Relaxed crystal structures

AgInCr4Se8 (F-43m), relaxed in r2SCAN:
{"group": "F-43m", "cell": {"a": 10.78}, "sites": [["Ag", "4a", 0, 0, 0], ["In", "4c", 0.25, 0.25, 0.25], ["Cr", "16e", 0.6292, 0.6292, 0.6292], ["Se", "16e", 0.389, 0.389, 0.389], ["Se", "16e", 0.8613, 0.8613, 0.8613]]}

ZnCr2S4 (Fd-3m), relaxed in r2SCAN:
{"group": "Fd-3m", "origin": 2, "cell": {"a": 10.004}, "sites": [["Zn", "8a", 0.125, 0.125, 0.125], ["Cr", "16d", 0.5, 0.5, 0.5], ["S", "32e", 0.2596, 0.2596, 0.2596]]}

LiAlCr4S8 (F-43m), relaxed in r2SCAN:
{"group": "F-43m", "cell": {"a": 10.015}, "sites": [["Li", "4a", 0, 0, 0], ["Al", "4c", 0.25, 0.25, 0.25], ["Cr", "16e", 0.6285, 0.6285, 0.6285], ["S", "16e", 0.3818, 0.3818, 0.3818], ["S", "16e", 0.8638, 0.8638, 0.8638]]}

CaCr2S4 (Pnma), relaxed in r2SCAN:
{"group": "Pnma", "cell": {"a": 10.972, "b": 3.579, "c": 12.794}, "sites": [["Ca", "4c", 0.7631, 0.25, 0.6702], ["Cr", "4c", 0.4465, 0.25, 0.613], ["Cr", "4c", 0.4138, 0.25, 0.0958], ["S", "4c", 0.1985, 0.25, 0.157], ["S", "4c", 0.117, 0.25, 0.4716], ["S", "4c", 0.5341, 0.25, 0.7873], ["S", "4c", 0.4131, 0.25, 0.4286]]}

CuScCr4S8 (F-43m), relaxed in r2SCAN:
{"group": "F-43m", "cell": {"a": 10.101}, "sites": [["Cu", "4a", 0, 0, 0], ["Sc", "4c", 0.25, 0.25, 0.25], ["Cr", "16e", 0.6285, 0.6285, 0.6285], ["S", "16e", 0.3881, 0.3881, 0.3881], ["S", "16e", 0.8663, 0.8663, 0.8663]]}

Cu2ZnCr8TiS16 (P-4m2), relaxed in r2SCAN:
{"group": "P-4m2", "cell": {"a": 7.055, "c": 9.959}, "sites": [["Ti", "1a", 0, 0, 0], ["Zn", "1c", 0.5, 0.5, 0.5], ["Cu", "2g", 0, 0.5, 0.7478], ["Cr", "4j", 0.2469, 0, 0.6204], ["Cr", "4k", 0.7405, 0.5, 0.1238], ["S", "4j", 0.7343, 0, 0.8685], ["S", "4k", 0.2308, 0.5, 0.3649], ["S", "4j", 0.7668, 0, 0.3832], ["S", "4k", 0.2662, 0.5, 0.8827]]}

NaGdCr4S8 (Pmn21), relaxed in r2SCAN:
{"group": "Pmn2_1", "cell": {"a": 3.576, "b": 10.961, "c": 12.789}, "sites": [["Gd", "2a", 0, 0.5131, 0.67], ["Na", "2a", 0, 0.012, 0.8312], ["Cr", "2a", 0, 0.1895, 0.6148], ["Cr", "2a", 0, 0.7013, 0.889], ["Cr", "2a", 0, 0.1629, 0.0961], ["Cr", "2a", 0, 0.6653, 0.4052], ["S", "2a", 0, 0.9495, 0.1553], ["S", "2a", 0, 0.45, 0.3397], ["S", "2a", 0, 0.8656, 0.4734], ["S", "2a", 0, 0.3695, 0.0318], ["S", "2a", 0, 0.2929, 0.7872], ["S", "2a", 0, 0.7724, 0.7119], ["S", "2a", 0, 0.1647, 0.4313], ["S", "2a", 0, 0.6597, 0.0751]]}

Cu2ScAlCr8S16 (P-4m2), relaxed in r2SCAN:
{"group": "P-4m2", "cell": {"a": 7.071, "c": 10.024}, "sites": [["Sc", "1a", 0, 0, 0], ["Al", "1c", 0.5, 0.5, 0.5], ["Cu", "2g", 0, 0.5, 0.7544], ["Cr", "4j", 0.2421, 0, 0.615], ["Cr", "4k", 0.7415, 0.5, 0.1254], ["S", "4j", 0.7244, 0, 0.8563], ["S", "4k", 0.2353, 0.5, 0.3713], ["S", "4j", 0.766, 0, 0.3792], ["S", "4k", 0.2656, 0.5, 0.8858]]}

GdCuCr4S8 (F-43m), relaxed in r2SCAN:
{"group": "F-43m", "cell": {"a": 10.251}, "sites": [["Cu", "4a", 0, 0, 0], ["Gd", "4c", 0.25, 0.25, 0.25], ["Cr", "16e", 0.6285, 0.6285, 0.6285], ["S", "16e", 0.3935, 0.3935, 0.3935], ["S", "16e", 0.8659, 0.8659, 0.8659]]}

GdCu2AlCr8S16 (P-4m2), relaxed in r2SCAN:
{"group": "P-4m2", "cell": {"a": 7.106, "c": 10.136}, "sites": [["Gd", "1a", 0, 0, 0], ["Al", "1c", 0.5, 0.5, 0.5], ["Cu", "2g", 0, 0.5, 0.7554], ["Cr", "4j", 0.2431, 0, 0.6118], ["Cr", "4k", 0.74, 0.5, 0.1282], ["S", "4j", 0.7139, 0, 0.8464], ["S", "4k", 0.2365, 0.5, 0.3734], ["S", "4j", 0.7672, 0, 0.3783], ["S", "4k", 0.2637, 0.5, 0.8883]]}

GdCu2InCr8S16 (R3m), relaxed in r2SCAN:
{"group": "R3m", "cell": {"a": 7.191, "c": 35.161}, "sites": [["Gd", "3a", 0, 0, -0.0013], ["In", "3a", 0, 0, 0.5005], ["Cu", "3a", 0, 0, 0.1252], ["Cu", "3a", 0, 0, 0.6248], ["Cr", "3a", 0, 0, 0.311], ["Cr", "3a", 0, 0, 0.8083], ["Cr", "9b", 0.1724, 0.8276, 0.895], ["Cr", "9b", 0.1716, 0.8284, 0.3978], ["S", "3a", 0, 0, 0.9261], ["S", "9b", 0.1909, 0.8091, 0.0249], ["S", "3a", 0, 0, 0.4314], ["S", "9b", 0.1863, 0.8137, 0.5218], ["S", "3a", 0, 0, 0.1912], ["S", "3a", 0, 0, 0.6926], ["S", "9b", 0.488, 0.512, 0.9356], ["S", "9b", 0.4907, 0.5093, 0.4361]]}

GdCuZn2Cr8S16 (R3m), relaxed in r2SCAN:
{"group": "R3m", "cell": {"a": 7.155, "c": 34.982}, "sites": [["Gd", "3a", 0, 0, -0.0019], ["Zn", "3a", 0, 0, 0.5004], ["Cu", "3a", 0, 0, 0.1245], ["Zn", "3a", 0, 0, 0.6247], ["Cr", "3a", 0, 0, 0.312], ["Cr", "3a", 0, 0, 0.8095], ["Cr", "9b", 0.1693, 0.8307, 0.8924], ["Cr", "9b", 0.1691, 0.8309, 0.3994], ["S", "3a", 0, 0, 0.9251], ["S", "9b", 0.1907, 0.8093, 0.0253], ["S", "3a", 0, 0, 0.4344], ["S", "9b", 0.1798, 0.8202, 0.5205], ["S", "3a", 0, 0, 0.1901], ["S", "3a", 0, 0, 0.6933], ["S", "9b", 0.4867, 0.5133, 0.935], ["S", "9b", 0.491, 0.509, 0.4366]]}
